Relaxed structures from a DFT study of Mo(N(CH3)2)2(NH2) adsorbed on Mo/N-terminated β-Mo2N(001)

They can include metastable forms and reference structures, such as a clean host or a free molecule. Learned potentials proposed many of the starting structures, and made any amorphous part.

A slab (C4H14Mo73N39, net moment 1.3 μB), relaxed in rev-vdW-DF2 with the first 72 atoms held:
130
Lattice="12.0037 0 0 -3.0009 9.0027 0 0 0 30" pbc="T T F"
Mo 1.511 1.5 6
Mo 7.512 1.5 6
Mo -1.49 4.501 6
Mo 4.511 4.501 6
Mo 1.51 7.502 6
Mo 7.512 7.502 6
N 0.01 0 6.094
N 6.012 0 6.094
N 3.011 3.001 6.094
N 9.013 3.001 6.094
N 0.01 6.002 6.094
N 6.012 6.002 6.094
Mo 4.511 1.5 6.189
Mo 10.513 1.5 6.189
Mo 1.511 4.501 6.189
Mo 7.512 4.501 6.189
Mo -1.49 7.502 6.189
Mo 4.511 7.502 6.189
Mo 3.011 0 7.997
Mo 9.013 0 7.997
Mo 0.01 3.001 7.997
Mo 6.012 3.001 7.997
Mo 3.011 6.002 7.997
Mo 9.013 6.002 7.997
N 1.511 1.5 8.091
N 7.512 1.5 8.091
N -1.49 4.501 8.091
N 4.511 4.501 8.091
N 1.51 7.502 8.091
N 7.512 7.502 8.091
Mo 0.01 0 8.185
Mo 6.012 0 8.185
Mo 3.011 3.001 8.185
Mo 9.013 3.001 8.185
Mo 0.01 6.002 8.185
Mo 6.012 6.002 8.185
Mo 4.511 1.5 9.993
Mo 10.513 1.5 9.993
Mo 1.511 4.501 9.993
Mo 7.512 4.501 9.993
Mo -1.49 7.502 9.993
Mo 4.511 7.502 9.993
N 3.011 0 10.088
N 9.013 0 10.088
N 0.01 3.001 10.088
N 6.012 3.001 10.088
N 3.011 6.002 10.088
N 9.013 6.002 10.088
Mo 1.511 1.5 10.182
Mo 7.512 1.5 10.182
Mo -1.49 4.501 10.182
Mo 4.511 4.501 10.182
Mo 1.51 7.502 10.182
Mo 7.512 7.502 10.182
Mo 0.01 0 11.99
Mo 6.012 0 11.99
Mo 3.011 3.001 11.99
Mo 9.013 3.001 11.99
Mo 0.01 6.002 11.99
Mo 6.012 6.002 11.99
N 4.511 1.5 12.084
N 10.513 1.5 12.084
N 1.511 4.501 12.084
N 7.512 4.501 12.084
N -1.49 7.502 12.084
N 4.511 7.502 12.084
Mo 3.011 0 12.178
Mo 9.013 0 12.178
Mo 0.01 3.001 12.178
Mo 6.012 3.001 12.178
Mo 3.011 6.002 12.178
Mo 9.013 6.002 12.178
N 3.006 3.005 14.034
N 0 6.018 14.047
N 6.022 5.992 14.049
N 3.011 8.998 14.034
N 0.014 0.002 14.052
Mo 1.525 1.523 14.149
Mo 7.496 1.48 14.12
N 9.014 2.998 14.051
Mo 4.494 4.482 14.127
Mo -1.502 4.51 14.155
Mo 7.544 4.524 14.247
Mo -1.529 7.47 14.246
Mo 1.524 7.525 14.155
Mo 7.518 7.495 14.157
Mo 4.528 1.518 14.251
Mo 10.514 1.498 14.257
Mo 1.509 4.523 14.255
Mo 4.52 7.491 14.256
Mo -0.018 2.995 15.972
Mo 9.042 3.019 16.048
Mo 0.011 5.949 16.04
Mo 3.009 5.995 15.97
Mo 6.022 6.035 16.044
Mo 9.011 6.001 15.983
Mo 6.027 9 15.974
Mo 8.973 8.985 16.046
Mo 3.049 0.039 16.092
Mo 5.944 2.929 16.086
Mo 6.011 0.047 16.153
N 1.445 1.514 16.248
N 7.576 1.505 16.226
Mo 3.051 2.993 16.152
N 4.527 4.55 16.246
N 1.513 7.451 16.26
N -1.502 4.514 16.352
N 7.52 7.489 16.353
Mo 4.525 1.52 17.969
N 3.055 0.014 18.239
N 6.093 0.11 18.352
N 3.055 3.026 18.354
H 1.203 1.973 18.534
H 2.149 0.263 18.648
H 2.09 7.24 18.558
H 0.32 8.1 18.613
H 7.37 1.787 18.659
H 4.695 4.345 18.682
H 8.172 0.198 18.854
C 7.229 0.763 19.029
C 1.776 2.763 19.034
H 1.151 3.677 19.023
H 3.08 5.065 18.962
C 3.688 4.145 19.073
H 3.792 7.252 19.069
C 2.858 7.844 19.057
H 7.056 0.794 20.122
H 1.941 2.479 20.092
H 2.555 8.019 20.109
H 3.757 3.92 20.155

A slab (C4H14Mo73N39), relaxed in rev-vdW-DF2 with the first 72 atoms held:
130
Lattice="12.0037 0 0 -3.0009 9.0027 0 0 0 30" pbc="T T F"
Mo 1.511 1.5 6
Mo 7.512 1.5 6
Mo -1.49 4.501 6
Mo 4.511 4.501 6
Mo 1.51 7.502 6
Mo 7.512 7.502 6
N 0.01 0 6.094
N 6.012 0 6.094
N 3.011 3.001 6.094
N 9.013 3.001 6.094
N 0.01 6.002 6.094
N 6.012 6.002 6.094
Mo 4.511 1.5 6.189
Mo 10.513 1.5 6.189
Mo 1.511 4.501 6.189
Mo 7.512 4.501 6.189
Mo -1.49 7.502 6.189
Mo 4.511 7.502 6.189
Mo 3.011 0 7.997
Mo 9.013 0 7.997
Mo 0.01 3.001 7.997
Mo 6.012 3.001 7.997
Mo 3.011 6.002 7.997
Mo 9.013 6.002 7.997
N 1.511 1.5 8.091
N 7.512 1.5 8.091
N -1.49 4.501 8.091
N 4.511 4.501 8.091
N 1.51 7.502 8.091
N 7.512 7.502 8.091
Mo 0.01 0 8.185
Mo 6.012 0 8.185
Mo 3.011 3.001 8.185
Mo 9.013 3.001 8.185
Mo 0.01 6.002 8.185
Mo 6.012 6.002 8.185
Mo 4.511 1.5 9.993
Mo 10.513 1.5 9.993
Mo 1.511 4.501 9.993
Mo 7.512 4.501 9.993
Mo -1.49 7.502 9.993
Mo 4.511 7.502 9.993
N 3.011 0 10.088
N 9.013 0 10.088
N 0.01 3.001 10.088
N 6.012 3.001 10.088
N 3.011 6.002 10.088
N 9.013 6.002 10.088
Mo 1.511 1.5 10.182
Mo 7.512 1.5 10.182
Mo -1.49 4.501 10.182
Mo 4.511 4.501 10.182
Mo 1.51 7.502 10.182
Mo 7.512 7.502 10.182
Mo 0.01 0 11.99
Mo 6.012 0 11.99
Mo 3.011 3.001 11.99
Mo 9.013 3.001 11.99
Mo 0.01 6.002 11.99
Mo 6.012 6.002 11.99
N 4.511 1.5 12.084
N 10.513 1.5 12.084
N 1.511 4.501 12.084
N 7.512 4.501 12.084
N -1.49 7.502 12.084
N 4.511 7.502 12.084
Mo 3.011 0 12.178
Mo 9.013 0 12.178
Mo 0.01 3.001 12.178
Mo 6.012 3.001 12.178
Mo 3.011 6.002 12.178
Mo 9.013 6.002 12.178
N 9.024 2.99 14.033
N 0.012 5.997 14.05
N -2.975 8.978 14.049
N 6.003 0.015 14.051
Mo 1.521 1.488 14.15
N 3.014 3.002 14.054
Mo 10.497 4.486 14.142
N 6.004 6.006 14.063
Mo 7.499 7.495 14.147
Mo 7.529 1.516 14.157
Mo 10.515 1.48 14.248
Mo 4.508 4.524 14.157
Mo 7.525 4.49 14.248
Mo 1.502 7.509 14.15
Mo 4.476 1.47 14.256
Mo 1.513 4.5 14.254
Mo -1.45 7.525 14.258
Mo 4.516 7.516 14.255
Mo 0.011 0.048 16.037
Mo 3.017 0.004 15.982
Mo 0.022 3 15.977
Mo 2.963 2.996 16.047
Mo 5.994 3.021 16.04
Mo 0.064 6.011 16.044
Mo 3.008 6.003 15.991
Mo 3.014 8.941 16.046
Mo 6.014 8.998 15.989
Mo 6.072 5.937 16.079
Mo 8.998 6.016 16.089
Mo 8.915 3.074 16.162
N -1.412 4.482 16.246
N 7.507 1.422 16.287
N 1.521 1.487 16.346
N 4.455 4.521 16.289
N 1.502 7.511 16.349
N 7.508 7.544 16.263
Mo 7.811 4.211 17.996
N 6.009 3.153 18.182
N 8.938 5.985 18.295
H 5.161 3.629 18.501
H -1.23 4.922 18.563
H 7.222 7.197 18.639
H 6.108 2.269 18.694
H 10.047 2.172 18.863
H -1.146 6.688 18.876
H 8.789 8.014 18.923
C -1.77 5.779 18.982
C 8.239 7.054 19.023
N 8.472 3.324 19.647
C 9.553 2.375 19.824
H 10.066 5.594 20.059
H 8.189 6.808 20.1
H 9.175 1.413 20.231
H 10.31 2.757 20.54
H 6.983 4.331 20.764
C 7.797 3.603 20.905
H 7.362 2.68 21.34
H 8.499 4.017 21.657

A slab (C4H14Mo73N39), relaxed in rev-vdW-DF2 with the first 72 atoms held:
130
Lattice="12.0037 0 0 -3.0009 9.0027 0 0 0 30" pbc="T T F"
Mo 1.511 1.5 6
Mo 7.512 1.5 6
Mo -1.49 4.501 6
Mo 4.511 4.501 6
Mo 1.51 7.502 6
Mo 7.512 7.502 6
N 0.01 0 6.094
N 6.012 0 6.094
N 3.011 3.001 6.094
N 9.013 3.001 6.094
N 0.01 6.002 6.094
N 6.012 6.002 6.094
Mo 4.511 1.5 6.189
Mo 10.513 1.5 6.189
Mo 1.511 4.501 6.189
Mo 7.512 4.501 6.189
Mo -1.49 7.502 6.189
Mo 4.511 7.502 6.189
Mo 3.011 0 7.997
Mo 9.013 0 7.997
Mo 0.01 3.001 7.997
Mo 6.012 3.001 7.997
Mo 3.011 6.002 7.997
Mo 9.013 6.002 7.997
N 1.511 1.5 8.091
N 7.512 1.5 8.091
N -1.49 4.501 8.091
N 4.511 4.501 8.091
N 1.51 7.502 8.091
N 7.512 7.502 8.091
Mo 0.01 0 8.185
Mo 6.012 0 8.185
Mo 3.011 3.001 8.185
Mo 9.013 3.001 8.185
Mo 0.01 6.002 8.185
Mo 6.012 6.002 8.185
Mo 4.511 1.5 9.993
Mo 10.513 1.5 9.993
Mo 1.511 4.501 9.993
Mo 7.512 4.501 9.993
Mo -1.49 7.502 9.993
Mo 4.511 7.502 9.993
N 3.011 0 10.088
N 9.013 0 10.088
N 0.01 3.001 10.088
N 6.012 3.001 10.088
N 3.011 6.002 10.088
N 9.013 6.002 10.088
Mo 1.511 1.5 10.182
Mo 7.512 1.5 10.182
Mo -1.49 4.501 10.182
Mo 4.511 4.501 10.182
Mo 1.51 7.502 10.182
Mo 7.512 7.502 10.182
Mo 0.01 0 11.99
Mo 6.012 0 11.99
Mo 3.011 3.001 11.99
Mo 9.013 3.001 11.99
Mo 0.01 6.002 11.99
Mo 6.012 6.002 11.99
N 4.511 1.5 12.084
N 10.513 1.5 12.084
N 1.511 4.501 12.084
N 7.512 4.501 12.084
N -1.49 7.502 12.084
N 4.511 7.502 12.084
Mo 3.011 0 12.178
Mo 9.013 0 12.178
Mo 0.01 3.001 12.178
Mo 6.012 3.001 12.178
Mo 3.011 6.002 12.178
Mo 9.013 6.002 12.178
N 6.015 0.001 14.016
N 3.021 3.004 14.027
N 6.023 5.994 14.046
N 0.015 0.004 14.063
Mo 7.527 1.464 14.093
N 9.012 2.999 14.053
Mo 4.483 4.516 14.079
N 0.006 6.012 14.063
Mo 1.546 1.514 14.169
Mo -1.5 4.51 14.168
Mo 7.583 4.56 14.231
Mo 1.511 7.545 14.172
Mo 7.526 7.486 14.158
Mo 4.467 1.455 14.258
Mo 10.503 1.487 14.261
Mo 1.511 4.505 14.264
Mo -1.51 7.486 14.259
Mo 4.504 7.494 14.259
Mo 3.057 0.054 16.041
Mo -0.011 2.997 15.975
Mo 3.015 6.005 15.964
Mo 6.034 6.045 16.042
Mo 9.011 5.987 15.992
Mo 6.034 8.996 15.974
Mo 2.992 2.942 16.14
Mo 9.052 3.014 16.053
Mo 0.016 5.967 16.055
Mo 2.957 8.997 16.12
Mo 8.986 8.992 16.056
N 7.588 1.466 16.212
Mo 5.937 2.922 16.207
N 4.502 4.557 16.179
N 1.451 1.485 16.296
N 1.481 7.47 16.316
N -1.487 4.51 16.359
N 7.54 7.485 16.356
Mo 4.935 1.944 18.079
N 5.953 0.097 18.267
N 3.088 3 18.326
H 4.01 4.918 18.473
H 6.871 0.182 18.716
H 2.04 1.199 18.746
H 2.442 8.327 18.706
H 7.055 4.151 18.79
H 2.245 4.885 18.819
C 3.203 4.336 18.94
H 1.09 2.691 18.988
C 2.096 2.238 19.099
N 5.815 2.707 19.677
C 6.811 3.752 19.785
H 3.423 4.251 20.021
H 2.355 2.244 20.174
H 7.744 3.369 20.247
H 6.448 4.585 20.423
H 4.716 1.358 20.88
C 5.475 2.15 20.976
H 6.367 1.711 21.468
H 5.074 2.927 21.658

A slab (C4H14Mo73N39, net moment 1.4 μB), relaxed in rev-vdW-DF2 with the first 72 atoms held:
130
Lattice="12.0037 0 0 -3.0009 9.0027 0 0 0 30" pbc="T T F"
Mo 1.511 1.5 6
Mo 7.512 1.5 6
Mo -1.49 4.501 6
Mo 4.511 4.501 6
Mo 1.51 7.502 6
Mo 7.512 7.502 6
N 0.01 0 6.094
N 6.012 0 6.094
N 3.011 3.001 6.094
N 9.013 3.001 6.094
N 0.01 6.002 6.094
N 6.012 6.002 6.094
Mo 4.511 1.5 6.189
Mo 10.513 1.5 6.189
Mo 1.511 4.501 6.189
Mo 7.512 4.501 6.189
Mo -1.49 7.502 6.189
Mo 4.511 7.502 6.189
Mo 3.011 0 7.997
Mo 9.013 0 7.997
Mo 0.01 3.001 7.997
Mo 6.012 3.001 7.997
Mo 3.011 6.002 7.997
Mo 9.013 6.002 7.997
N 1.511 1.5 8.091
N 7.512 1.5 8.091
N -1.49 4.501 8.091
N 4.511 4.501 8.091
N 1.51 7.502 8.091
N 7.512 7.502 8.091
Mo 0.01 0 8.185
Mo 6.012 0 8.185
Mo 3.011 3.001 8.185
Mo 9.013 3.001 8.185
Mo 0.01 6.002 8.185
Mo 6.012 6.002 8.185
Mo 4.511 1.5 9.993
Mo 10.513 1.5 9.993
Mo 1.511 4.501 9.993
Mo 7.512 4.501 9.993
Mo -1.49 7.502 9.993
Mo 4.511 7.502 9.993
N 3.011 0 10.088
N 9.013 0 10.088
N 0.01 3.001 10.088
N 6.012 3.001 10.088
N 3.011 6.002 10.088
N 9.013 6.002 10.088
Mo 1.511 1.5 10.182
Mo 7.512 1.5 10.182
Mo -1.49 4.501 10.182
Mo 4.511 4.501 10.182
Mo 1.51 7.502 10.182
Mo 7.512 7.502 10.182
Mo 0.01 0 11.99
Mo 6.012 0 11.99
Mo 3.011 3.001 11.99
Mo 9.013 3.001 11.99
Mo 0.01 6.002 11.99
Mo 6.012 6.002 11.99
N 4.511 1.5 12.084
N 10.513 1.5 12.084
N 1.511 4.501 12.084
N 7.512 4.501 12.084
N -1.49 7.502 12.084
N 4.511 7.502 12.084
Mo 3.011 0 12.178
Mo 9.013 0 12.178
Mo 0.01 3.001 12.178
Mo 6.012 3.001 12.178
Mo 3.011 6.002 12.178
Mo 9.013 6.002 12.178
N 3.008 3.003 14.043
N -0.004 6.022 14.048
N 6.021 5.989 14.046
N 0.01 0.005 14.051
Mo 1.534 1.515 14.141
Mo 7.515 1.475 14.143
N 9.009 3.001 14.053
Mo 4.497 4.477 14.133
Mo 1.529 7.511 14.141
N 3.015 9.001 14.051
Mo 4.506 1.504 14.25
Mo -1.505 4.513 14.152
Mo 1.5 4.524 14.247
Mo 4.505 7.485 14.248
Mo 7.525 7.491 14.154
Mo 10.515 1.505 14.253
Mo 7.545 4.532 14.255
Mo -1.532 7.477 14.253
Mo 9.021 0.001 15.985
Mo -0.014 2.996 15.966
Mo 9.054 3.013 16.047
Mo 0.005 5.961 16.037
Mo 3.013 6.015 15.968
Mo 9.011 5.999 15.983
Mo 6.013 6.063 16.038
Mo 8.96 8.99 16.044
Mo 5.969 0.036 16.089
Mo 6.03 2.984 16.098
Mo 0.019 8.993 16.098
N 1.433 1.517 16.238
Mo 3.07 2.946 16.154
N 4.513 4.566 16.234
N 7.572 1.478 16.254
N -1.498 4.514 16.349
N 1.513 7.456 16.262
N 7.52 7.492 16.351
Mo 4.417 1.592 17.918
N 3.036 0.013 18.315
N 6.014 2.952 18.314
N 2.955 3.081 18.334
H 1.181 1.056 18.52
H 5.011 4.83 18.519
H 7.275 1.267 18.652
H 2.031 2.85 18.712
H 3.209 4.003 18.705
H 1.693 7.72 18.659
H 8.072 2.854 18.885
H 6.739 4.844 18.949
H 0.088 6.957 18.888
H -1.877 8.331 18.937
C 1.746 0.244 18.99
C 7.125 2.288 19.024
C 5.808 4.244 18.991
C 0.674 7.892 19.027
H 1.902 0.486 20.06
H 6.916 2.253 20.11
H 5.555 4.09 20.059
H 0.71 8.101 20.113

A slab (C4H14Mo73N39), relaxed in rev-vdW-DF2 with the first 72 atoms held:
130
Lattice="12.0037 0 0 -3.0009 9.0027 0 0 0 30" pbc="T T F"
Mo 1.511 1.5 6
Mo 7.512 1.5 6
Mo -1.49 4.501 6
Mo 4.511 4.501 6
Mo 1.51 7.502 6
Mo 7.512 7.502 6
N 0.01 0 6.094
N 6.012 0 6.094
N 3.011 3.001 6.094
N 9.013 3.001 6.094
N 0.01 6.002 6.094
N 6.012 6.002 6.094
Mo 4.511 1.5 6.189
Mo 10.513 1.5 6.189
Mo 1.511 4.501 6.189
Mo 7.512 4.501 6.189
Mo -1.49 7.502 6.189
Mo 4.511 7.502 6.189
Mo 3.011 0 7.997
Mo 9.013 0 7.997
Mo 0.01 3.001 7.997
Mo 6.012 3.001 7.997
Mo 3.011 6.002 7.997
Mo 9.013 6.002 7.997
N 1.511 1.5 8.091
N 7.512 1.5 8.091
N -1.49 4.501 8.091
N 4.511 4.501 8.091
N 1.51 7.502 8.091
N 7.512 7.502 8.091
Mo 0.01 0 8.185
Mo 6.012 0 8.185
Mo 3.011 3.001 8.185
Mo 9.013 3.001 8.185
Mo 0.01 6.002 8.185
Mo 6.012 6.002 8.185
Mo 4.511 1.5 9.993
Mo 10.513 1.5 9.993
Mo 1.511 4.501 9.993
Mo 7.512 4.501 9.993
Mo -1.49 7.502 9.993
Mo 4.511 7.502 9.993
N 3.011 0 10.088
N 9.013 0 10.088
N 0.01 3.001 10.088
N 6.012 3.001 10.088
N 3.011 6.002 10.088
N 9.013 6.002 10.088
Mo 1.511 1.5 10.182
Mo 7.512 1.5 10.182
Mo -1.49 4.501 10.182
Mo 4.511 4.501 10.182
Mo 1.51 7.502 10.182
Mo 7.512 7.502 10.182
Mo 0.01 0 11.99
Mo 6.012 0 11.99
Mo 3.011 3.001 11.99
Mo 9.013 3.001 11.99
Mo 0.01 6.002 11.99
Mo 6.012 6.002 11.99
N 4.511 1.5 12.084
N 10.513 1.5 12.084
N 1.511 4.501 12.084
N 7.512 4.501 12.084
N -1.49 7.502 12.084
N 4.511 7.502 12.084
Mo 3.011 0 12.178
Mo 9.013 0 12.178
Mo 0.01 3.001 12.178
Mo 6.012 3.001 12.178
Mo 3.011 6.002 12.178
Mo 9.013 6.002 12.178
N 9.013 2.998 14.048
N 0.013 6.001 14.048
N 6.014 6.012 14.018
N -2.993 8.993 14.023
N 6.007 0.002 14.069
N 3.011 3.001 14.062
Mo -1.431 4.441 14.069
Mo 7.529 7.492 14.144
Mo 1.49 1.472 14.171
Mo 7.477 1.539 14.157
Mo 4.531 4.532 14.161
Mo 1.506 7.506 14.17
Mo 4.504 1.507 14.266
Mo 10.54 1.504 14.272
Mo 1.507 4.484 14.258
Mo 7.467 4.495 14.256
Mo -1.475 7.539 14.262
Mo 4.512 7.492 14.271
Mo 8.923 0.073 15.948
Mo 3.026 -0.001 15.979
Mo 0.008 3.002 15.988
Mo 5.981 3.006 15.987
Mo 8.982 2.996 16.036
Mo 0.033 6.019 16.04
Mo 2.998 6.014 15.977
Mo 3.002 3.018 16.055
Mo 6.003 5.944 16.137
Mo 9.081 5.941 16.09
Mo 3.021 9.001 16.064
Mo 0.07 0.008 16.15
N 1.547 1.518 16.321
N -1.448 4.46 16.256
N 4.47 4.504 16.322
N 1.514 7.513 16.349
N 7.327 7.698 16.255
N 7.439 1.573 16.369
Mo 8.24 6.796 18.076
N 6.26 6.035 18.291
N 9.013 8.783 18.331
H -0.961 8.191 18.518
H 10.063 0.581 18.616
H 10.405 4.671 18.75
H 6.189 5.126 18.759
H 5.625 6.683 18.768
H 1.707 0.901 18.948
H 11.392 1.691 19.023
C -1.68 8.87 19.005
C 11.065 0.632 19.068
N 9 5.939 19.671
C 10.034 4.921 19.751
H 11 0.334 20.133
H -1.763 8.582 20.069
H 9.643 4 20.228
H -1.119 5.274 20.368
H 7.701 7.038 20.929
C 8.492 6.277 20.993
H 8.07 5.383 21.495
H 9.298 6.668 21.645
